Relaxed structures from a DFT study of the aqueous cleavage of the Si-C bond of Si(CH2SiH3)(OH)2-CH2SiH3 (a cluster model of SiC or SiCO) by HF; 3 further explicit waters

They can include metastable forms and fragments. Learned potentials proposed many of the starting structures.

The reactants' complex (2 C, 1 F, 19 H, 5 O and 3 Si atoms, singlet), relaxed in B3LYP-D4 in a continuum of water:
30
pbc="F F F"
O 0.437 -0.78 -0.13
Si -0.018 0.781 -0.42
O -0.642 1.316 1.04
C -1.338 0.859 -1.725
Si -0.983 -0.006 -3.348
C 1.496 1.759 -0.853
Si 2.98 1.612 0.28
F -2.52 -1.995 2.427
O -1.535 -2.575 -0.041
O -0.864 -0.426 3.1
O 1.506 -1.478 2.337
H 0.015 -0.876 2.974
H -1.028 2.203 1.097
H -1.547 1.924 -1.938
H -2.266 0.429 -1.308
H -2.079 0.229 -4.325
H -0.855 -1.472 -3.147
H 0.282 0.488 -3.953
H 1.203 2.824 -0.898
H 1.816 1.478 -1.872
H 4.046 2.565 -0.129
H 3.551 0.242 0.234
H 2.615 1.915 1.688
H -1.985 -2.408 0.817
H 1.6 -2.442 2.388
H -2.205 -2.398 -0.72
H -0.854 0.283 2.407
H -1.788 -1.293 2.74
H 1.25 -1.292 1.403
H -0.29 -1.465 -0.124

The products' complex (2 C, 1 F, 19 H, 5 O and 3 Si atoms, singlet), relaxed in B3LYP-D4 in a continuum of water:
30
pbc="F F F"
O 1.245 0.052 1.38
Si 1.654 -0.112 -0.185
O 0.437 0.224 -1.214
C 2.362 -1.771 -0.524
Si 1.24 -3.257 -0.273
C -2.217 -1.373 1.098
Si -2.967 -0.813 -0.519
F 2.819 1.009 -0.473
O 1.922 3.753 -0.81
O -0.576 2.68 -0.683
O -0.691 1.821 1.928
H 0.261 3.206 -0.758
H -0.035 1.089 -1.112
H 3.248 -1.906 0.123
H 2.723 -1.786 -1.567
H 0.026 -3.156 -1.12
H 1.962 -4.503 -0.637
H 0.815 -3.362 1.146
H -2.696 -0.854 1.944
H -1.141 -1.152 1.127
H -2.81 0.652 -0.713
H -2.345 -1.503 -1.679
H -4.425 -1.113 -0.549
H 2.416 2.924 -0.671
H -1.52 1.351 2.107
H 2.163 4.313 -0.055
H -2.354 -2.458 1.234
H -1.244 3.139 -1.212
H -0.802 2.204 1.026
H 0.529 0.699 1.637

An intermediate (2 C, 1 F, 19 H, 5 O and 3 Si atoms, singlet), relaxed in B3LYP-D4 in a continuum of water:
30
pbc="F F F"
O 1.44 0.27 -1.623
Si 0.335 1.055 -0.811
O -1.12 0.45 -0.59
C 0.407 2.877 -0.814
Si -0.709 3.762 0.421
C -0.712 -0.19 2.7
Si 1.021 0.279 2.266
F 1.571 -2.08 -2.066
O -0.795 -2.543 -3.16
O -1.643 -2.032 -0.6
O 0.736 -3.174 0.191
H 1.493 -0.783 -1.817
H -1.343 -0.563 -0.592
H 0.136 3.208 -1.835
H 1.456 3.178 -0.647
H -0.475 3.228 1.787
H -2.133 3.56 0.064
H -0.4 5.213 0.413
H -1.077 -0.983 2.031
H -0.732 -0.566 3.736
H 1.966 -0.852 2.146
H 1.594 1.403 3.035
H 1.03 0.851 0.831
H -1.382 0.68 2.627
H 0.135 -2.425 -2.837
H -1.503 -2.281 -1.548
H -0.845 -3.46 -3.469
H -0.871 -2.45 -0.146
H 1.149 -2.785 -0.622
H 1.27 -2.849 0.931

An intermediate (2 C, 1 F, 19 H, 5 O and 3 Si atoms, singlet), relaxed in B3LYP-D4 in a continuum of water:
30
pbc="F F F"
O -1.534 -0.621 0.977
Si -0.404 -1.291 0.15
O 1.016 -0.557 -0.081
C -0.25 -3.106 -0.068
Si 0.914 -3.719 -1.411
C -1.308 1.635 -2.037
Si -1.027 -0.064 -2.719
F -0.562 1.925 3.947
O 2.082 1.95 3.24
O -1.274 1.866 1.685
O 1.288 1.969 0.653
H -0.913 1.891 2.934
H 1.146 0.407 0.165
H -1.259 -3.517 -0.238
H 0.099 -3.509 0.902
H 2.316 -3.357 -1.09
H 0.813 -5.196 -1.523
H 0.554 -3.12 -2.722
H -2.266 1.683 -1.496
H -1.338 2.359 -2.868
H -2.104 -0.55 -3.611
H 0.305 -0.274 -3.322
H -1.091 -1.064 -1.563
H 2.527 2.741 3.582
H 1.766 2.584 0.078
H 1.177 1.977 3.624
H -0.497 1.924 -1.352
H -0.455 2.108 1.193
H 1.707 2.028 1.553
H -1.429 0.898 1.421

An intermediate (2 C, 1 F, 19 H, 5 O and 3 Si atoms, singlet), relaxed in B3LYP-D4 in a continuum of water:
30
pbc="F F F"
O 0.181 -1.162 -1.477
Si -0.68 0.13 -1.107
O -1.77 0.017 0.045
C -1.022 1.27 -2.481
Si 0.273 1.408 -3.846
C 0.978 1.379 0.064
Si 2.307 2.278 1.088
F -1.356 -1.648 1.807
O 0.221 -3.075 0.262
O 0.85 -0.643 2.974
O -3.224 -2.577 3.454
H 0.04 -1.014 2.554
H -1.652 -0.671 0.81
H -1.23 2.27 -2.063
H -1.965 0.914 -2.938
H 1.593 1.759 -3.265
H -0.14 2.469 -4.795
H 0.387 0.118 -4.567
H 0.147 2.098 0.007
H 1.475 1.176 -0.897
H 3.447 1.356 1.294
H 1.72 2.672 2.388
H 2.747 3.478 0.34
H -0.408 -2.678 0.92
H -2.79 -2.706 4.309
H -0.209 -3.884 -0.056
H 0.774 0.488 0.68
H 1.582 -1.031 2.472
H -2.513 -2.232 2.86
H 0.237 -1.957 -0.839
